Relaxed surfaces of CrSnCuS4 (P4122)

Miller indices refer to the conventional cell with roughly a = 7.2 Å, c = 10.2 Å. A slab's termination, or an adsorbate's site, needn't be the most stable one. Unless it was free, the lattice is the bulk crystal's, which may come from another functional.

A (001) slab (8 Cr, 8 Cu, 32 S and 8 Sn atoms), relaxed in r2SCAN:
56
Lattice="10.1847 0 0 0 10.1847 0 0 0 24.4641" pbc="T T F"
Cu 5.243 2.642 8.121
S 1.174 1.264 8.218
S 6.21 6.269 8.186
S 6.661 1.116 8.336
S 8.891 3.606 8.262
S 3.893 8.755 8.295
S 1.471 6.288 8.373
S 3.729 4.035 8.494
S 8.908 9.033 8.541
Cr 9.047 1.24 8.587
Sn 1.126 3.708 8.617
Cr 3.881 6.419 8.587
Sn 6.361 8.668 8.62
Cu 2.603 0.016 9.587
Cu 7.629 5.042 9.579
S 8.968 1.17 10.891
S 3.848 1.444 10.936
S 3.855 6.281 10.894
Sn 1.293 6.481 10.899
S 8.909 6.512 10.901
Sn 6.415 1.341 10.982
Cr 3.857 3.882 10.974
Cr 8.961 8.958 10.953
S 1.425 3.874 11.077
S 6.264 3.88 11.06
S 6.531 8.937 11.087
S 1.189 9.002 11.053
Cu 0.005 2.527 12.225
Cu 5.086 7.62 12.239
S 8.745 3.845 13.377
S 3.903 3.91 13.411
S 3.667 8.966 13.387
S 9.012 8.973 13.404
Cr 6.316 3.866 13.511
Sn 8.861 6.434 13.482
S 1.243 6.537 13.528
Cr 1.235 8.974 13.49
S 1.236 1.188 13.57
Sn 3.798 1.388 13.565
S 6.367 1.42 13.563
S 6.308 6.262 13.573
Cu 2.488 5.109 14.877
Cu 7.648 10.135 14.885
Sn 8.915 3.576 15.844
Sn 3.966 8.801 15.847
Cr 1.21 1.326 15.877
S 6.368 3.941 15.923
Cr 6.229 6.332 15.877
S 1.362 9.128 15.969
S 3.62 1.196 16.091
S 8.615 6.208 16.128
S 1.199 3.663 16.169
S 3.917 6.356 16.246
S 6.385 8.699 16.202
S 9.066 1.177 16.278
Cu 10.034 7.734 16.344

A (001) slab (8 Cr, 8 Cu, 32 S and 8 Sn atoms), relaxed in r2SCAN with the first 28 atoms held:
56
Lattice="10.1847 0 0 0 10.1847 0 0 0 23.3133" pbc="T T F"
Cu 2.545 0 9.686
Cu 7.637 5.092 9.686
S 8.964 1.185 10.837
S 3.872 6.278 10.837
S 3.848 1.425 10.937
S 8.94 6.517 10.937
Sn 6.43 1.338 10.959
S 1.425 3.848 10.981
Cr 3.871 3.871 10.959
Sn 1.338 6.43 10.959
S 6.517 8.94 10.981
Cr 8.964 8.964 10.959
S 6.278 3.872 11.081
S 1.185 8.964 11.081
Cu 0 2.545 12.232
Cu 5.092 7.637 12.232
S 3.907 3.872 13.383
S 8.999 8.964 13.383
Sn 3.754 1.338 13.505
S 6.337 1.425 13.527
S 8.76 3.848 13.483
Cr 6.313 3.871 13.505
Sn 8.847 6.43 13.505
S 1.244 6.517 13.527
S 3.667 8.94 13.483
Cr 1.221 8.964 13.505
S 1.221 1.185 13.627
S 6.313 6.278 13.627
Cu 5.211 2.612 8.068
Cu 0.119 7.705 8.068
S 1.158 1.192 8.169
S 8.885 3.657 8.249
S 6.251 6.284 8.169
S 3.792 8.75 8.249
S 6.653 1.119 8.261
S 1.561 6.211 8.261
S 3.733 4.029 8.448
S 8.825 9.122 8.448
Cr 9.028 1.312 8.534
Sn 1.134 3.608 8.548
Cr 3.936 6.404 8.534
Sn 6.226 8.701 8.548
Cu 2.509 5.067 14.922
Cu 7.601 10.159 14.922
Cr 1.193 1.255 15.91
Sn 8.925 3.707 15.95
S 6.344 3.943 15.915
Cr 6.286 6.347 15.91
Sn 3.832 8.799 15.95
S 1.252 9.036 15.915
S 3.606 1.212 16.069
S 8.699 6.305 16.069
S 1.224 3.623 16.21
S 6.317 8.715 16.21
S 9.039 1.234 16.259
S 3.946 6.326 16.259

A (100) slab (16 Cr, 16 Cu, 64 S and 16 Sn atoms, net moment 7 μB), relaxed in r2SCAN:
112
Lattice="10.1841 0 0 0 14.4033 0 0 0 28.6833" pbc="T T F"
Sn 0.042 5.521 7.013
Sn 5.05 8.883 7.013
S 2.587 5.499 7.216
S 2.505 8.905 7.216
S 2.527 1.641 7.293
S 2.565 12.762 7.293
Cr 2.546 0 8.83
Sn 2.687 3.577 8.896
Sn 2.405 10.826 8.896
S 5.177 3.349 8.957
S 0.045 3.759 8.972
S 0.124 7.162 9.028
Cr 2.546 7.202 8.96
S 4.968 7.241 9.028
S 5.047 10.645 8.972
S 10.1 11.054 8.957
S 0.19 0.001 9.101
S 4.902 14.402 9.101
Cu 9.297 1.854 9.525
Cu 5.947 5.308 9.53
Cu 9.329 9.095 9.53
Cu 5.979 12.55 9.525
S 2.671 1.698 10.678
Cr 5.052 1.668 10.659
Cr 0.042 5.46 10.711
S 2.435 5.477 10.664
S 2.657 8.927 10.664
Cr 5.05 8.944 10.711
Cr 0.04 12.736 10.659
S 2.421 12.705 10.678
S 7.509 1.669 10.806
S 7.767 5.491 10.792
S 7.509 8.912 10.792
S 7.767 12.735 10.806
S 5.069 3.457 12.43
S 0.028 3.718 12.439
S 5.211 7.248 12.432
S 10.065 7.155 12.432
S 5.064 10.685 12.439
S 0.023 10.947 12.43
S 5.214 0.029 12.461
Cr 7.638 0 12.522
Cu 1.289 1.791 12.493
Sn 7.632 3.596 12.489
Cu 3.829 5.4 12.479
Cr 7.638 7.202 12.489
Cu 1.263 9.003 12.479
Sn 7.644 10.807 12.489
Cu 3.803 12.612 12.493
S 10.062 14.374 12.461
S 7.611 5.493 14.229
S 7.665 8.91 14.229
Sn 5.091 1.729 14.34
S 7.668 1.716 14.251
Sn 10.183 5.473 14.343
Sn 5.093 8.931 14.343
Sn 0.001 12.674 14.34
S 7.608 12.688 14.251
S 2.576 5.486 14.432
S 2.516 8.917 14.432
S 2.519 1.708 14.454
S 2.573 12.695 14.454
Cr 2.546 0 16.194
Cu 8.921 1.802 16.204
S 5.12 3.484 16.244
Sn 2.54 3.605 16.195
Cu 6.381 5.411 16.19
S 0.122 7.173 16.222
Cr 2.546 7.202 16.161
S 4.97 7.231 16.222
Cu 8.895 8.992 16.19
Sn 2.552 10.798 16.195
S 10.157 10.92 16.244
Cu 6.355 12.602 16.204
S 4.973 0.046 16.251
S 10.161 3.745 16.254
S 5.115 10.658 16.254
S 0.119 14.357 16.251
S 2.675 1.711 17.891
S 2.417 5.533 17.877
S 2.675 8.87 17.877
S 2.417 12.693 17.891
Cr 5.134 1.742 17.973
S 7.527 1.725 18.019
S 7.763 5.503 18.006
Cr 10.144 5.534 18.025
Cr 5.132 8.869 18.025
S 7.513 8.9 18.006
S 7.749 12.678 18.019
Cr 10.142 12.661 17.973
Cu 0.855 1.893 19.153
Cu 4.205 5.348 19.158
Cu 0.887 9.055 19.158
Cu 4.237 12.51 19.153
S 5.282 7.2 19.583
S 9.994 7.203 19.583
S 5.216 0.04 19.655
Cr 7.638 0 19.723
S 5.137 3.443 19.711
S 0.085 3.852 19.726
S 5.007 10.551 19.726
S 10.139 10.96 19.711
S 10.06 14.364 19.655
Sn 7.779 3.624 19.788
Sn 7.497 10.779 19.788
Cr 7.638 7.202 19.854
S 7.619 5.56 21.391
S 7.657 8.843 21.391
S 7.679 1.703 21.468
S 7.597 12.7 21.468
Sn 5.134 1.681 21.671
Sn 10.142 12.722 21.671

A (110) slab (8 Cr, 8 Cu, 32 S and 8 Sn atoms), relaxed in r2SCAN:
56
Lattice="10.1841 0 0 0 10.1847 0 0 0 24.4614" pbc="T T F"
S 5.135 1.273 8.148
S 7.596 8.912 8.148
S 10.179 1.432 8.431
S 7.921 3.711 8.362
S 2.416 3.961 8.411
S 0.13 6.223 8.411
S 4.809 6.474 8.362
S 2.551 8.752 8.431
Sn 7.628 1.181 8.586
Cr 0.12 3.897 8.637
Cr 2.426 6.288 8.637
Sn 5.102 9.003 8.586
Cu 6.365 5.092 8.697
Cu 3.819 2.587 9.599
Cu 8.911 7.597 9.599
S 5.237 3.916 10.876
Cr 7.667 3.86 10.914
S 10.063 3.867 10.93
S 2.667 6.318 10.93
Cr 5.063 6.324 10.914
S 7.493 6.268 10.876
Sn 0.063 1.33 10.975
S 7.642 1.43 11.046
S 5.088 8.754 11.046
Sn 2.483 8.855 10.975
S 2.617 1.25 11.111
S 10.113 8.935 11.111
Cu 6.365 0 12.242
Cu 1.273 5.092 12.221
S 2.55 3.662 13.418
S 7.709 3.842 13.352
S 5.021 6.342 13.352
S 10.18 6.523 13.418
Cr 2.575 1.232 13.549
S 4.971 1.226 13.533
Sn 5.155 3.763 13.489
Sn 7.575 6.422 13.489
S 7.759 8.959 13.533
Cr 10.155 8.953 13.549
S 0.145 1.176 13.587
S 2.401 9.009 13.587
Cu 8.911 2.505 14.864
Cu 3.819 7.679 14.864
Cu 1.273 0 15.765
Cr 5.212 1.196 15.827
Cr 7.518 8.989 15.827
Sn 2.536 3.911 15.877
Sn 0.01 6.274 15.877
S 5.087 3.66 16.033
S 7.643 6.525 16.033
S 7.508 1.131 16.052
S 2.828 1.382 16.102
S 9.902 8.803 16.102
S 5.222 9.054 16.052
S 0.042 3.819 16.315
S 2.504 6.365 16.315

A (102) slab (24 Cr, 24 Cu, 96 S and 24 Sn atoms, net moment 2.3 μB), relaxed in r2SCAN:
168
Lattice="14.4033 0 0 0 17.64 0 0 0 26.9237" pbc="T T F"
S 5.558 4.139 7.111
S 12.759 4.187 7.118
Sn 8.846 8.809 7.132
Sn 5.441 17.504 7.215
S 8.935 4.343 7.424
S 1.683 4.374 7.378
Cu 5.34 6.184 7.937
Cu 12.583 6.261 7.862
S 3.425 7.212 8.245
S 7.162 15.961 8.204
S 10.638 7.259 8.293
S 3.719 16.004 8.27
Cr 14.379 3.046 8.399
Cr 7.205 3.063 8.412
Sn 10.939 3.091 8.413
Sn 3.652 3.178 8.376
S 7.227 7.291 8.448
S 10.943 16.04 8.449
S 14.334 16.014 8.376
S 0.017 7.284 8.489
S 12.712 1.493 9.097
S 1.742 1.539 9.164
S 8.932 1.529 9.183
S 5.487 1.572 9.248
Cr 1.708 5.93 9.284
Cr 8.939 5.867 9.339
S 12.689 10.14 9.315
S 1.671 10.19 9.329
S 5.529 10.162 9.315
Cu 1.792 16.825 9.265
Cu 9.045 16.822 9.264
S 8.922 10.184 9.361
Cr 5.46 14.927 9.373
Cr 12.664 15.097 9.359
Cu 9.025 12.368 9.848
Cu 1.8 12.29 9.935
Sn 3.561 8.777 10.192
S 3.763 13.308 10.225
S 10.996 13.334 10.186
S 0.029 4.427 10.257
S 7.242 4.436 10.28
Cr 0.025 8.747 10.295
S 14.328 13.448 10.331
S 3.464 4.545 10.426
S 10.687 4.529 10.43
Cr 7.183 8.762 10.392
Sn 10.835 8.771 10.389
S 7.121 13.402 10.358
Cu 12.597 0.872 11.283
S 1.706 7.32 11.25
S 8.913 7.315 11.272
Sn 5.467 11.694 11.323
Sn 12.716 11.721 11.291
S 5.495 16.122 11.348
Cu 5.394 0.781 11.382
Sn 1.72 2.917 11.41
Sn 8.931 2.898 11.424
Cu 5.419 5.207 11.442
S 12.704 16.175 11.374
Cu 12.631 5.172 11.464
S 12.717 7.448 11.481
S 5.467 7.482 11.461
S 1.697 16.215 11.508
S 8.894 16.217 11.51
Sn 10.796 14.743 12.336
S 7.167 10.133 12.386
S 14.38 10.129 12.361
Sn 3.595 14.726 12.357
Cr 7.187 14.751 12.372
Cr 14.393 14.763 12.368
S 3.47 1.379 12.477
S 10.691 1.383 12.472
S 3.718 10.205 12.452
S 10.938 10.248 12.483
S 0.012 1.461 12.577
S 7.219 1.451 12.597
S 1.689 13.307 13.343
S 8.902 13.315 13.338
S 12.693 13.338 13.344
S 5.492 13.331 13.37
Cr 1.72 -0.001 13.462
Cr 8.937 -0.001 13.462
Cu 1.807 6.648 13.461
Cu 8.999 6.629 13.468
Cr 5.438 8.819 13.462
Cr 12.692 8.819 13.462
Cu 1.807 10.991 13.463
Cu 8.999 11.01 13.455
S 1.689 4.332 13.581
S 5.492 4.308 13.553
S 8.902 4.324 13.586
S 12.693 4.3 13.58
S 0.012 16.178 14.346
S 7.219 16.187 14.327
S 10.938 7.391 14.441
S 3.47 16.259 14.446
S 3.718 7.434 14.472
S 7.167 7.505 14.538
S 10.691 16.255 14.452
Sn 3.595 2.912 14.567
Cr 7.187 2.888 14.552
Sn 10.796 2.895 14.587
Cr 14.393 2.876 14.555
S 14.38 7.509 14.563
S 1.697 1.424 15.416
S 8.894 1.422 15.414
S 12.717 10.191 15.443
S 12.704 1.464 15.549
S 5.467 10.157 15.463
Cu 5.419 12.431 15.482
Cu 12.631 12.467 15.46
Sn 1.72 14.722 15.513
Sn 8.931 14.741 15.5
Cu 5.394 16.858 15.542
S 5.495 1.516 15.576
Sn 5.467 5.945 15.6
Sn 12.716 5.918 15.633
Cu 12.597 16.766 15.641
S 1.706 10.319 15.674
S 8.913 10.324 15.651
Cr 7.183 8.877 16.531
Sn 10.835 8.868 16.535
S 3.464 13.094 16.498
S 10.687 13.11 16.494
S 7.121 4.237 16.566
S 14.328 4.191 16.593
Cr 0.025 8.892 16.629
S 7.242 13.203 16.644
S 3.763 4.331 16.699
S 10.996 4.305 16.738
Sn 3.561 8.861 16.731
S 0.029 13.212 16.666
Cu 1.8 5.348 16.988
Cu 9.025 5.271 17.075
Cr 12.664 2.542 17.565
Cr 5.46 2.711 17.551
S 1.671 7.449 17.595
S 5.529 7.476 17.609
S 8.922 7.454 17.562
S 12.689 7.498 17.609
Cr 1.708 11.709 17.64
Cr 8.939 11.771 17.584
Cu 1.792 0.814 17.658
Cu 9.045 0.817 17.66
S 5.487 16.067 17.676
S 8.932 16.11 17.741
S 1.742 16.099 17.76
S 12.712 16.145 17.827
S 0.017 10.355 18.434
S 10.943 1.599 18.475
S 14.334 1.625 18.548
S 7.227 10.347 18.475
Sn 3.652 14.46 18.548
Sn 10.939 14.547 18.511
Cr 7.205 14.576 18.512
Cr 14.379 14.593 18.525
S 10.638 10.38 18.631
S 3.719 1.635 18.654
S 7.162 1.678 18.72
S 3.425 10.426 18.678
Cu 5.34 11.455 18.987
Cu 12.583 11.378 19.061
S 1.683 13.264 19.546
S 8.935 13.296 19.5
Sn 5.441 0.134 19.709
Sn 8.846 8.83 19.792
S 5.558 13.499 19.813
S 12.759 13.451 19.806

A (101) slab (16 Cr, 16 Cu, 64 S and 16 Sn atoms, net moment 1.2 μB), relaxed in r2SCAN with the first 44 atoms held:
112
Lattice="14.4029 0 0 7.201 12.4735 0 0 0 26.04" pbc="T T F"
S 13.499 1.456 11.433
S 8.126 4.721 11.399
S 9.898 7.693 11.433
S 18.928 10.958 11.399
S 9.907 1.415 11.492
S 4.625 4.635 11.459
S 11.58 4.707 11.458
S 6.306 7.651 11.492
S 7.979 10.944 11.458
S 15.427 10.871 11.459
S 2.85 1.616 11.56
S 6.153 1.588 11.6
S 15.268 4.805 11.634
S 16.955 7.825 11.6
S 13.652 7.853 11.56
S 11.667 11.041 11.634
Cu 8.101 2.6 12.284
Cu 15.305 2.598 12.286
Cu 11.704 8.835 12.286
Cu 18.903 8.836 12.284
Sn 11.749 0.441 13.02
Cr 4.465 0.584 13.02
Sn 8.148 6.678 13.02
Cr 15.267 6.821 13.02
Cu 4.501 4.677 13.754
Cu 11.703 4.679 13.756
Cu 8.102 10.916 13.756
Cu 15.303 10.913 13.754
S 17.012 5.812 14.406
S 13.553 5.86 14.44
S 13.411 12.049 14.406
S 9.952 12.097 14.44
S 4.378 2.499 14.48
S 11.826 2.523 14.548
S 15.18 8.736 14.48
S 8.225 8.759 14.548
S 15.279 2.471 14.581
S 8.138 2.721 14.582
S 6.394 5.67 14.607
S 9.853 5.718 14.642
S 11.678 8.707 14.581
S 18.94 8.957 14.582
S 17.196 11.907 14.607
S 20.655 11.955 14.642
Sn 4.585 4.531 7.004
Cr 11.638 4.783 7.477
S 13.423 3.732 8.46
S 9.799 9.939 8.492
S 8.268 0.347 8.606
S 0.734 0.408 8.581
Cu 8.086 2.491 8.602
Cu 15.32 2.561 8.581
S 9.902 3.783 8.555
S 4.639 6.593 8.615
S 11.554 6.747 8.604
Cu 18.879 8.778 8.615
S 6.24 10.045 8.588
S 11.674 0.403 8.696
S 4.531 0.671 8.701
S 2.832 3.629 8.707
S 8.069 6.626 8.725
S 15.349 6.877 8.709
S 13.718 9.826 8.661
S 6.242 3.663 8.774
Cu 11.726 8.987 8.761
S 17.042 9.918 8.784
Sn 8.024 8.855 9.92
Sn 11.658 2.509 10.033
Sn 13.569 11.947 10.021
Cr 17.128 11.87 10.038
Cr 20.659 11.929 10
Sn 9.842 12.021 9.981
Cr 6.347 5.667 10.094
Cr 9.833 5.73 10.052
Sn 13.503 5.831 10.105
Cr 15.39 8.89 10.098
Cr 4.541 2.592 10.16
Sn 17.134 5.758 10.156
Cr 2.67 1.512 15.885
Cr 13.524 1.49 15.948
Sn 6.214 1.584 15.921
Sn 15.274 4.701 15.882
Sn 9.982 1.556 16.001
Cr 8.131 4.75 15.985
Cr 9.963 7.731 15.99
Cr 13.438 7.788 15.951
Sn 11.633 10.838 16.003
Cr 18.96 10.931 16.04
Sn 6.34 7.857 16.125
Sn 17.068 7.905 16.069
S 11.82 0.491 17.333
S 0.895 0.582 17.266
S 4.369 0.575 17.334
S 2.638 3.476 17.346
S 8.235 6.71 17.324
S 11.713 6.843 17.25
S 15.162 6.779 17.34
Cu 8.182 10.858 17.338
Cu 15.282 10.875 17.322
S 13.566 3.446 17.406
S 6.415 3.741 17.432
S 13.44 9.726 17.359
S 9.791 3.729 17.475
Cu 4.427 4.734 17.453
Cu 11.78 4.706 17.504
S 9.949 9.628 17.452
S 6.179 9.973 17.471
S 17.262 9.981 17.459
S 8.054 0.627 17.587
S 4.48 6.889 17.551
Cr 8.071 2.698 18.57
Sn 15.343 2.457 19.039
